Relaxed surfaces of Cd3Sn (Pm-3m)

Miller indices refer to the conventional cell with roughly a = 4.5 Å. A slab's termination, or an adsorbate's site, needn't be the most stable one. Unless it was free, the lattice is the bulk crystal's, which may come from another functional.

A (110) slab (30 Cd and 10 Sn atoms), relaxed in r2SCAN:
40
Lattice="6.4196 0 0 0 9.0787 0 0 0 30.429" pbc="T T F"
Sn 3.21 0 7.401
Cd 0 0 7.772
Cd 1.626 2.214 8.784
Cd 4.794 2.214 8.784
Cd 1.626 6.865 8.784
Cd 4.794 6.865 8.784
Cd 3.21 4.539 9.688
Sn 0 4.539 9.999
Cd 3.21 0 10.59
Sn 0 0 10.905
Cd 1.646 2.307 11.963
Cd 4.774 2.307 11.963
Cd 1.646 6.771 11.963
Cd 4.774 6.771 11.963
Cd 0 4.539 13.252
Sn 3.21 4.539 13.291
Sn 3.21 0 13.929
Cd 0 0 13.953
Cd 1.605 2.27 15.215
Cd 4.815 2.27 15.215
Cd 1.605 6.809 15.215
Cd 4.815 6.809 15.215
Sn 0 4.539 16.5
Cd 3.21 4.539 16.476
Sn 0 0 17.138
Cd 3.21 0 17.177
Cd 1.564 2.232 18.466
Cd 4.856 2.232 18.466
Cd 1.564 6.847 18.466
Cd 4.856 6.847 18.466
Sn 3.21 4.539 19.524
Cd 0 4.539 19.839
Sn 3.21 0 20.43
Cd 0 0 20.741
Cd 1.584 2.325 21.645
Cd 4.836 2.325 21.645
Cd 1.584 6.753 21.645
Cd 4.836 6.753 21.645
Cd 3.21 4.539 22.657
Sn 0 4.539 23.028

A (110) slab (15 Cd and 5 Sn atoms), relaxed in r2SCAN with the first 8 atoms held:
20
Lattice="4.5393 0 0 0 6.4196 0 0 0 28.8241" pbc="T T F"
Cd 2.27 1.605 12.005
Cd 2.27 4.815 12.005
Cd 0 0 13.61
Sn 0 3.21 13.61
Cd 2.27 1.605 15.215
Cd 2.27 4.815 15.215
Sn 0 0 16.819
Cd 0 3.21 16.819
Sn 0 3.21 7.337
Cd 0 0 7.481
Cd 2.27 1.614 8.674
Cd 2.27 4.806 8.674
Cd 0 3.21 10.384
Sn 0 0 10.591
Cd 2.27 1.619 18.354
Cd 2.27 4.8 18.354
Sn 0 3.21 20.147
Cd 0 0 20.159
Cd 2.27 1.529 21.451
Cd 2.27 4.89 21.451

A (111) slab (18 Cd and 6 Sn atoms), relaxed in r2SCAN:
24
Lattice="6.4196 0 0 3.2098 5.5595 0 0 0 27.484" pbc="T T F"
Cd 1.58 0.912 7.179
Cd 4.84 0.912 7.179
Cd 3.21 3.735 7.179
Sn 6.42 3.706 7.227
Cd 6.42 1.854 9.84
Cd 4.815 4.633 9.84
Cd 8.024 4.633 9.84
Sn 3.21 1.853 9.883
Cd 4.815 2.78 12.426
Cd 8.024 2.78 12.426
Cd 6.42 5.559 12.426
Sn 0 0 12.517
Sn 6.42 3.706 14.967
Cd 1.604 0.926 15.058
Cd 4.815 0.926 15.058
Cd 3.21 3.707 15.058
Sn 3.21 1.853 17.601
Cd 6.42 1.852 17.644
Cd 4.814 4.633 17.644
Cd 8.025 4.633 17.644
Sn 0 0 20.257
Cd 4.84 2.794 20.305
Cd 7.999 2.794 20.305
Cd 6.42 5.53 20.305

A (331) slab (30 Cd and 10 Sn atoms), relaxed in r2SCAN:
40
Lattice="6.4196 0 0 3.2098 13.9912 0 0 0 23.7526" pbc="T T F"
Sn 6.434 8.8 7.281
Cd 1.499 1.89 7.385
Cd 4.958 1.885 7.39
Cd 3.237 8.761 7.618
Sn 6.429 13.484 8.273
Cd 1.587 6.428 8.394
Cd 4.882 6.43 8.42
Cd 3.223 13.46 8.432
Sn 3.235 3.939 8.876
Cd 4.786 10.947 8.903
Cd 8.073 10.944 8.857
Cd 6.44 3.948 9.05
Cd 6.429 8.619 10.234
Cd 1.696 1.216 10.432
Cd 4.715 1.224 10.425
Sn 3.217 7.967 10.759
Cd 6.437 12.398 11.308
Cd 1.583 5.396 11.379
Cd 4.834 5.388 11.387
Sn 3.22 12.527 11.487
Sn 6.41 2.937 12.265
Cd 3.193 3.066 12.444
Cd 4.796 10.076 12.366
Cd 8.047 10.068 12.374
Sn 6.413 7.497 12.994
Cd 1.705 0.249 13.327
Cd 4.724 0.256 13.321
Cd 3.2 6.845 13.519
Cd 3.189 11.516 14.703
Cd 4.844 4.517 14.85
Cd 1.556 4.52 14.896
Sn 6.394 11.525 14.877
Cd 6.406 2.004 15.32
Cd 4.748 9.034 15.333
Cd 8.043 9.036 15.358
Sn 3.201 1.98 15.48
Cd 6.392 6.703 16.135
Cd 4.671 13.579 16.363
Cd 8.13 13.574 16.368
Sn 3.196 6.664 16.472

A (211) slab (42 Cd and 14 Sn atoms), relaxed in r2SCAN with the first 20 atoms held:
56
Lattice="7.8624 0 0 0 12.8392 0 0 0 27.3523" pbc="T T F"
Cd 5.242 1.605 11.823
Cd 5.242 4.815 11.823
Cd 5.242 8.024 11.823
Cd 5.242 11.234 11.823
Cd 0 0 12.75
Sn 0 3.21 12.75
Cd 0 6.42 12.75
Sn 0 9.629 12.75
Cd 2.621 1.605 13.676
Cd 2.621 4.815 13.676
Cd 2.621 8.024 13.676
Cd 2.621 11.234 13.676
Sn 5.242 0 14.603
Cd 5.242 3.21 14.603
Sn 5.242 6.42 14.603
Cd 5.242 9.629 14.603
Cd 0 1.605 15.529
Cd 0 4.815 15.529
Cd 0 8.024 15.529
Cd 0 11.234 15.529
Sn 0.317 12.513 7.347
Cd 5.481 0.27 7.966
Cd 1.028 9.772 8.014
Cd 2.678 1.028 8.225
Cd 3.252 7.921 8.195
Cd 2.62 4.969 8.375
Cd 0.418 6.966 8.407
Cd 3.777 10.902 8.554
Cd 5.422 6.047 8.957
Sn 4.894 3.056 9.059
Sn 6.02 8.97 9.162
Cd 7.806 4.421 9.714
Cd 7.769 1.518 9.804
Cd 7.726 11.391 10.168
Cd 2.515 3.101 10.911
Cd 2.439 9.525 10.917
Sn 2.532 6.444 11.132
Sn 2.756 12.733 11.096
Sn 2.728 3.262 16.225
Sn 2.49 9.551 16.259
Cd 2.776 6.361 16.444
Cd 2.786 12.769 16.462
Cd 5.332 8.226 17.169
Cd 5.424 11.194 17.496
Cd 5.3 1.239 17.755
Sn 7.155 5.928 18.196
Cd 7.706 2.966 18.296
Sn 0.36 12.752 18.262
Cd 4.884 3.846 18.905
Cd 1.573 7.79 18.89
Cd 2.605 1.84 19.017
Cd 2.047 4.789 19.122
Cd 2.611 10.838 19.118
Cd 4.285 6.625 19.387
Cd 7.665 9.948 19.368
Sn 4.932 9.404 19.967
